Relaxed structures: Fm-3m TaN(100) on F-43m ScPtSb(100)

4 cells of TaN(100) on 2 of ScPtSb(100), with [01-1] along [001]; the film is strained by +2.1% and +2.1% in the plane and −0.6% along its normal. The learned potential PET-MAD placed the film on the substrate, for up to three pairs of terminations. DFT then relaxed up to 6 Å on each side of the interface, with the rest of the substrate held and the rest of the film rigid, and the same atoms of each slab alone.

The interface (24 N, 14 Pt, 14 Sb, 14 Sc and 24 Ta atoms), relaxed in r2SCAN+rVV10:
90
Lattice="4.482 4.482 0 -4.482 4.482 0 0 0 48" pbc="T T F"
Pt -2.237 4.48 6.821
Sb 2.245 2.415 7.813
Sb 2.243 6.547 7.818
Sc 0.034 4.483 8.001
Sc 4.453 4.484 7.999
Pt 0.003 2.242 9.52
Pt 0.002 6.724 9.52
Sc -2.237 2.239 11.079
Sc 2.244 2.247 11.08
Sb -4.476 4.483 11.101
Sb -0.001 4.483 11.101
Pt -2.241 4.482 12.667
Pt 2.241 4.482 12.667
Sc 0 0 14.251
Sb -2.241 2.241 14.251
Sb 2.241 2.241 14.251
Sc 0 4.482 14.251
Pt 0 2.241 15.836
Pt 0 6.723 15.836
Sb 0 0 17.421
Sc -2.241 2.241 17.421
Sc 2.241 2.241 17.421
Sb 0 4.482 17.421
Pt -2.241 4.482 19.005
Pt 2.241 4.482 19.005
Sc 0 0 20.59
Sb -2.241 2.241 20.59
Sb 2.241 2.241 20.59
Sc 0 4.482 20.59
Pt 0 2.241 22.174
Pt 0 6.723 22.174
Sb 0.001 0.001 23.742
Sb 0.002 4.481 23.744
Sc -2.234 2.241 23.765
Sc 2.238 2.243 23.771
Pt -2.243 4.492 25.32
Pt 2.243 4.482 25.326
Sc -0.003 4.543 26.871
Sb 2.18 6.73 26.944
Sc 0.004 8.921 26.868
Sb -2.185 6.722 26.998
Pt -0.081 2.24 28.368
N 2.301 4.362 30.004
N 0.168 6.787 29.998
Ta -1.962 6.636 30.216
Ta 2.245 6.595 30.191
Ta 4.413 4.447 30.276
N -2.125 4.486 30.293
Ta 0.217 4.589 30.256
N 0.22 2.239 30.403
N -2.215 2.39 32.318
N 2.215 2.356 32.324
Ta 2.426 4.576 32.258
Ta -0.006 6.661 32.292
Ta -0.047 2.111 32.442
N -4.243 4.401 32.39
N 0.169 4.371 32.374
Ta -2.033 4.626 32.412
N 2.544 4.325 34.449
N 0.132 2.38 34.52
N -1.935 4.308 34.532
Ta -2.118 6.586 34.51
Ta 2.383 6.567 34.541
N 0.134 6.842 34.464
Ta -4.186 4.585 34.591
Ta 0.33 4.613 34.619
Ta -0.023 2.188 36.616
Ta -2.264 4.429 36.616
Ta 2.218 4.429 36.616
Ta -0.023 6.67 36.616
N -0.036 4.419 36.754
N -2.277 6.66 36.754
N 2.205 6.66 36.754
N -0.036 8.901 36.754
N 0.11 2.285 38.784
N -2.131 4.526 38.784
N 2.351 4.526 38.784
N 0.11 6.767 38.784
Ta -2.135 2.284 38.989
Ta -4.376 4.525 38.989
Ta 0.106 4.525 38.989
Ta -2.135 6.766 38.989
Ta -0.04 2.209 40.907
Ta -2.281 4.45 40.907
Ta 2.201 4.45 40.907
Ta -0.04 6.691 40.907
N 2.207 2.212 41.244
N -0.034 4.453 41.244
N 4.448 4.453 41.244
N 2.207 6.694 41.244

The strained slab of Fm-3m TaN(100) alone (24 N and 24 Ta atoms), relaxed in r2SCAN+rVV10:
48
Lattice="4.482 4.482 0 -4.482 4.482 0 0 0 25.6" pbc="T T F"
N 0.114 2.278 7.21
N -2.118 4.436 7.155
N 2.35 4.442 7.214
N 0.116 6.77 7.167
Ta -2.13 2.181 7.502
Ta -4.309 4.527 7.499
Ta 0.09 4.545 7.498
Ta -2.095 6.672 7.501
Ta 0.064 2.113 9.488
N 0.086 4.32 9.548
Ta -2.171 4.612 9.465
Ta 2.315 4.621 9.484
Ta 0.077 6.606 9.475
N -2.157 2.421 9.555
N 2.321 2.417 9.552
N 0.076 8.801 9.553
N 0.232 2.376 11.631
N -2.009 4.388 11.616
N 2.473 4.385 11.631
N 0.231 6.856 11.623
Ta -2.013 2.157 11.744
Ta -4.253 4.609 11.746
Ta 0.225 4.613 11.744
Ta -2.011 6.63 11.743
Ta -0.114 2.231 13.769
Ta -2.355 4.472 13.769
Ta 2.127 4.472 13.769
Ta -0.114 6.713 13.769
N 2.114 2.22 13.907
N -0.127 4.461 13.907
N 4.355 4.461 13.907
N 2.114 6.702 13.907
N 0.019 2.328 15.937
N -2.222 4.569 15.937
N 2.26 4.569 15.937
N 0.019 6.81 15.937
Ta 0.015 0.086 16.142
Ta -2.226 2.327 16.142
Ta 2.256 2.327 16.142
Ta 0.015 4.568 16.142
Ta -0.13 2.251 18.061
Ta -2.371 4.492 18.061
Ta 2.111 4.492 18.061
Ta -0.13 6.733 18.061
N 2.116 2.255 18.397
N -0.125 4.496 18.397
N 4.357 4.496 18.397
N 2.116 6.737 18.397
